Relaxed point defects in GeCa3Te4 (R3m)

Each is one defect in a periodic cell, named by the atoms that it adds and removes. Nearby atoms may have rearranged, and its site needn't be the most stable one. Unless it was free, the lattice is the bulk crystal's, which may come from another functional.

Ge in place of one Te atom (Ca18Ge7Te23, charge -1, atomic moments summing to 0.5 μB), loosely relaxed in r2SCAN+rVV10:
48
Lattice="0 10.2661 3.6798 0 0 -11.0394 -13.336 2.5665 3.6798" pbc="T T T"
Te -2.105 1.245 -9.322
Ca -8.924 2.551 -7.411
Ca -2.212 6.447 -7.351
Ge -4.405 2.5 -6.976
Te -6.541 3.789 -5.662
Te -11.203 3.778 -5.601
Te -2.322 3.792 -5.598
Te -8.859 7.787 -5.565
Te -0.012 7.815 -5.555
Te -4.45 7.718 -5.511
Ca -6.66 1.326 -3.693
Ca -2.215 1.306 -3.678
Ca -13.304 5.139 -3.677
Ca -4.467 5.134 -3.709
Ca -11.111 8.994 -3.656
Ca -6.665 9.012 -3.667
Ca -2.232 9.025 -3.689
Ge -13.231 12.723 -3.346
Ge -9.187 5.302 -2.704
Te -8.879 2.7 -1.888
Ge -11.177 6.463 -1.89
Te -4.441 10.405 -1.896
Te -4.442 2.598 -1.84
Te -6.748 6.384 -1.842
Te -8.878 10.306 -1.83
Te -0.006 10.263 -1.836
Te -2.424 6.534 -1.722
Ca -11.123 3.889 -0.025
Ca -6.656 3.853 0.037
Ca -2.223 3.902 -0.011
Ge -12.57 7.215 0.027
Ca -8.958 7.706 -0.038
Ca -0.045 7.709 0.001
Ca -11.115 11.574 0
Ge -4.301 7.474 0.215
Te -2.375 8.916 1.737
Te 0 5.15 1.844
Te -13.309 5.245 1.786
Te -4.427 5.241 1.784
Te -11.211 8.917 1.774
Te -8.887 5.149 1.852
Te -6.789 9.066 1.894
Ca -11.093 6.426 3.715
Ca -6.671 6.464 3.658
Ca -4.469 10.273 3.652
Ge -8.755 10.086 3.95
Te -6.773 11.471 5.429
Te -11.107 11.526 5.477

Ge in place of one Ca atom (Ca17Ge7Te24, charge +2), relaxed in r2SCAN+rVV10:
48
Lattice="0 10.2661 3.6798 0 0 -11.0394 -13.336 2.5665 3.6798" pbc="T T T"
Te -2.123 1.219 -9.317
Ca -8.846 2.566 -7.403
Ca -2.216 6.422 -7.353
Ge -4.294 2.545 -6.965
Ge -0.017 10.188 -6.912
Te -6.515 3.775 -5.693
Te -11.205 3.872 -5.68
Te -2.25 3.808 -5.558
Te -9.042 7.599 -5.528
Te -4.451 7.722 -5.519
Te -0.005 7.819 -5.513
Ca -6.659 1.317 -3.709
Ca -2.233 1.306 -3.675
Ca -13.326 5.139 -3.711
Ca -4.453 5.106 -3.745
Ca -6.665 9.019 -3.695
Ca -2.25 9.043 -3.672
Ca -11.18 8.946 -3.572
Ge -8.882 5.133 -3.322
Te -8.875 2.739 -1.966
Te -6.74 6.364 -1.969
Te -10.995 6.34 -1.906
Te -2.089 6.377 -1.926
Te -8.909 10.283 -1.854
Te -4.447 10.426 -1.929
Te -13.323 2.594 -1.824
Te -4.443 2.587 -1.828
Ca -8.823 7.665 -0.058
Ca -11.069 3.879 -0.025
Ca -6.695 3.896 -0.032
Ca -2.23 3.861 0.001
Ca -0.047 7.736 0.008
Ca -11.088 11.641 -0.019
Ge -4.307 7.578 0.417
Ge -13.099 7.899 0.771
Te -6.456 8.861 1.621
Te -13.229 5.428 1.744
Te -4.434 5.216 1.783
Te -2.259 8.944 1.819
Te -8.949 5.177 1.898
Te -10.876 9.08 2.03
Ca -6.652 6.45 3.636
Ca -4.472 10.23 3.611
Ge -11.173 6.289 3.752
Ge -9.416 9.941 4.362
Te -7.164 11.238 5.051
Te -13.274 7.68 5.455
Te -11.196 11.514 5.588

Ge in place of one Ca atom (Ca17Ge7Te24, charge +1, atomic moments summing to 0.6 μB), relaxed in r2SCAN+rVV10:
48
Lattice="0 10.2661 3.6798 0 0 -11.0394 -13.336 2.5665 3.6798" pbc="T T T"
Te -2.126 1.225 -9.29
Ca -8.867 2.569 -7.394
Ca 0.001 2.575 -7.385
Ca -2.204 6.429 -7.357
Ge -4.361 2.517 -6.947
Te -6.542 3.786 -5.651
Te -2.281 3.799 -5.577
Te -11.195 3.876 -5.641
Te -8.997 7.704 -5.602
Te -4.443 7.714 -5.515
Ca -6.665 1.317 -3.698
Ca -2.219 1.303 -3.67
Ca -4.457 5.114 -3.726
Ca -6.672 9.002 -3.686
Ca -2.235 9.021 -3.676
Ca -11.141 8.971 -3.648
Ge -8.908 5.106 -3.27
Ge -13.319 12.795 -3.226
Te -8.883 2.705 -1.92
Te -11.026 6.366 -1.895
Te -6.764 6.352 -1.941
Te -2.104 6.357 -1.936
Te -13.319 10.397 -1.874
Te -4.442 10.406 -1.909
Te -13.328 2.586 -1.834
Te -4.443 2.587 -1.828
Te -8.907 10.281 -1.844
Ca -11.089 3.876 -0.01
Ca -6.685 3.879 0.003
Ca -2.231 3.865 0.006
Ca -8.855 7.68 -0.037
Ca -0.026 7.708 -0.011
Ca -11.102 11.6 -0.011
Ge -4.365 7.609 0.417
Ge -13.201 7.737 0.639
Te -6.506 8.895 1.681
Te -4.436 5.244 1.786
Te -13.263 5.32 1.805
Te -2.28 8.929 1.789
Te -8.952 5.186 1.9
Te -11.064 8.958 1.905
Ca -4.459 10.245 3.635
Ge -11.148 6.358 3.715
Ca -6.664 6.45 3.657
Ge -9.167 10.072 4.178
Te -6.947 11.374 5.274
Te -13.279 7.678 5.461
Te -11.106 11.502 5.506
